Relaxed crystal structures

Ag3CuS2 (I41/amd), relaxed in r2SCAN:
{"group": "I4_1/amd", "origin": 2, "cell": {"a": 8.544, "c": 12.051}, "sites": [["Ag", "8c", 0, 0, 0], ["Ag", "16g", 0.6847, 0.9347, 0.875], ["Cu", "8e", 0, 0.25, 0.5256], ["S", "16h", 0, 0.9979, 0.2131]]}

Ge3SeS2 (P3m1), relaxed in r2SCAN:
{"group": "P3m1", "cell": {"a": 3.79, "c": 10.765}, "sites": [["Se", "1a", 0, 0, 0], ["Ge", "1b", "1/3", "2/3", 0.129], ["S", "1c", "2/3", "1/3", 0.3436], ["Ge", "1a", 0, 0, 0.4581], ["S", "1b", "1/3", "2/3", 0.6672], ["Ge", "1c", "2/3", "1/3", 0.7814]]}

GeS (R3m), relaxed in r2SCAN:
{"group": "R3m", "cell": {"a": 3.476, "c": 14.985}, "sites": [["S", "3a", 0, 0, 0], ["Ge", "3a", 0, 0, 0.4228]]}

Sn3SeS2 (Pnma), relaxed in r2SCAN:
{"group": "Pnma", "cell": {"a": 11.488, "b": 12.036, "c": 4.603}, "sites": [["Sn", "4c", 0.1197, 0.25, 0.1465], ["Sn", "8d", 0.1219, 0.5779, 0.1236], ["Se", "4c", 0.8554, 0.25, 0.4827], ["S", "8d", 0.8463, 0.5831, 0.4917]]}

Ge3TeS2 (Pnma), relaxed in r2SCAN:
{"group": "Pnma", "cell": {"a": 11.574, "b": 11.198, "c": 4.681}, "sites": [["Ge", "4c", 0.1441, 0.25, 0.1157], ["Ge", "8d", 0.1322, 0.5635, 0.071], ["Te", "4c", 0.8729, 0.25, 0.5456], ["S", "8d", 0.8342, 0.5854, 0.558]]}

Sn3SeS2 (P21/c), relaxed in r2SCAN:
{"group": "P2_1/c", "cell": {"a": 9.258, "b": 11.452, "c": 6.117, "beta": 100.93}, "sites": [["Sn", "4e", 0.1288, 0.1229, 0.0068], ["Sn", "4e", 0.4537, 0.1218, 0.6733], ["Sn", "4e", 0.8004, 0.1168, 0.3363], ["Se", "4e", 0.2441, 0.8535, 0.2328], ["S", "4e", 0.5833, 0.8456, 0.913], ["S", "4e", 0.9124, 0.8486, 0.581]]}

Sn3SeS2 (Ama2), relaxed in r2SCAN:
{"group": "Ama2", "cell": {"a": 12.269, "b": 11.955, "c": 4.374}, "sites": [["Sn", "4b", 0.25, 0.1314, 0], ["Sn", "8c", 0.0774, 0.3724, 0.4778], ["Se", "4b", 0.25, 0.3561, 0.9024], ["S", "8c", 0.0838, 0.1582, 0.3922]]}

Sn3SeS2 (P31), relaxed in r2SCAN:
{"group": "P3_1", "cell": {"a": 7.155, "c": 10.73}, "sites": [["Se", "3a", 0.217, 0.1133, 0.994], ["S", "3a", 0.5592, 0.7834, 0.007], ["S", "3a", 0.8885, 0.4332, 0.0051], ["Sn", "3a", 0.2312, 0.1084, 0.4718], ["Sn", "3a", 0.5485, 0.7684, 0.469], ["Sn", "3a", 0.8894, 0.4558, 0.4694]]}
